Relaxed point defects in Y4CaN4 (I4/m)

Each is one defect in a periodic cell, named by the atoms that it adds and removes. Nearby atoms may have rearranged, and its site needn't be the most stable one. Unless it was free, the lattice is the bulk crystal's, which may come from another functional.

O in place of one N atom (Ca6N23OY24), relaxed in r2SCAN:
54
Lattice="0 -7.8633 -4.8962 -7.8633 0 -4.8962 0 0 -14.6886" pbc="T T T"
Y -5.381 -6.98 -22.025
N -5.424 -7.029 -19.586
Y -3.046 -6.408 -19.584
Y -6.411 -4.825 -19.578
N -7.026 -2.437 -19.605
N -1.472 -3.092 -17.153
Y -5.383 -6.98 -17.137
N -3.096 -6.372 -17.137
Y -0.885 -5.383 -17.137
N -6.371 -4.763 -17.136
Ca -3.934 -3.933 -17.139
Y -6.977 -2.479 -17.137
N -4.768 -1.49 -17.139
Ca 0.001 -7.862 -14.688
N -5.438 -7.048 -14.687
Y -3.041 -6.405 -14.69
N -0.834 -5.426 -14.688
Y -6.41 -4.822 -14.696
Y -1.458 -3.051 -14.683
N -7.029 -2.443 -14.668
Y -4.81 -1.452 -14.694
N -2.437 -0.834 -14.687
Ca -0.006 -0.006 -14.688
Y -6.974 -2.484 -12.284
Y -5.383 -6.981 -12.248
N -3.098 -6.375 -12.24
Y -0.887 -5.385 -12.24
N -6.373 -4.752 -12.225
Ca -3.931 -3.934 -12.241
N -1.49 -3.097 -12.239
N -4.777 -1.5 -12.228
Y -2.479 -0.883 -12.247
Ca -0.007 -7.845 -9.793
N -5.431 -7.013 -9.793
Y -3.046 -6.41 -9.792
N -0.829 -5.433 -9.792
Y -6.4 -4.859 -9.792
Y -1.457 -3.048 -9.799
O -7.051 -2.42 -9.793
Y -4.784 -1.44 -9.794
N -2.468 -0.846 -9.792
N -6.369 -4.749 -7.36
N -4.777 -1.496 -7.355
N -3.097 -6.372 -7.344
Y -0.885 -5.381 -7.345
Ca -3.933 -3.933 -7.342
N -1.475 -3.092 -7.33
Y -6.974 -2.484 -7.3
Y -2.478 -0.884 -7.34
N -0.825 -5.399 -4.897
Y -1.481 -3.054 -4.895
Y -4.815 -1.45 -4.89
N -2.427 -0.841 -4.898
Y -2.475 -0.883 -2.446
